Relaxed structures from a DFT study of gaseous GaMe2(nPr); name: dimethyl(propyl)gallium

They can include metastable forms and fragments. An ion may have rearranged or come apart. Learned potentials proposed many of the starting structures.

The neutral form of GaMe2(nPr) (5 C, 1 Ga and 13 H atoms, singlet), relaxed in ωB97X-D3(BJ):
19
pbc="F F F"
Ga -1.051 0.065 0.043
C -2.65 -0.41 1.098
H -2.778 -1.496 1.221
H -3.564 0 0.638
H -2.577 0.037 2.104
C -0.818 1.943 -0.522
H -1.699 2.289 -1.087
H 0.076 2.102 -1.144
H -0.737 2.597 0.364
C 2.314 -0.035 0.365
C 1.657 -0.743 -0.82
C 0.275 -1.308 -0.47
H 2.429 -0.722 1.22
H 1.704 0.82 0.706
H 3.313 0.355 0.112
H 2.328 -1.546 -1.175
H 1.567 -0.032 -1.66
H -0.148 -1.86 -1.331
H 0.357 -2.056 0.339

The cation of GaMe2(nPr) (5 C, 1 Ga and 13 H atoms, charge +1, doublet), relaxed in ωB97X-D3(BJ):
19
pbc="F F F"
Ga -0.946 0.43 0.574
C -2.408 0.251 -0.667
H -2.031 0.082 -1.686
H -3.02 1.166 -0.654
H -3.037 -0.605 -0.377
C 0.01 1.29 2.009
H 0.948 1.725 1.633
H 0.248 0.568 2.803
H -0.611 2.096 2.43
C 1.294 0.143 -1.424
C 1.508 -0.865 -0.291
C 0.26 -1.503 0.224
H 0.78 1.064 -1.078
H 0.702 -0.286 -2.248
H 2.254 0.485 -1.835
H 2.093 -0.426 0.533
H 2.127 -1.706 -0.675
H -0.428 -1.964 -0.498
H 0.257 -1.946 1.229

The anion of GaMe2(nPr) (5 C, 1 Ga and 13 H atoms, charge -1, doublet), relaxed in ωB97X-D3(BJ):
19
pbc="F F F"
Ga -0.166 -1.411 0.384
C 0.768 -2.865 -0.691
H 1.789 -2.528 -0.964
H 0.867 -3.801 -0.116
H 0.23 -3.098 -1.627
C 0.889 -0.99 2.076
H 1.879 -0.573 1.8
H 1.063 -1.896 2.683
H 0.38 -0.248 2.716
C -0.984 2.779 -0.836
C -0.899 1.493 -0.004
C -0.341 0.279 -0.747
H 0.013 3.076 -1.206
H -1.629 2.632 -1.721
H -1.396 3.628 -0.259
H -0.282 1.689 0.892
H -1.906 1.251 0.384
H 0.68 0.512 -1.118
H -0.954 0.071 -1.645
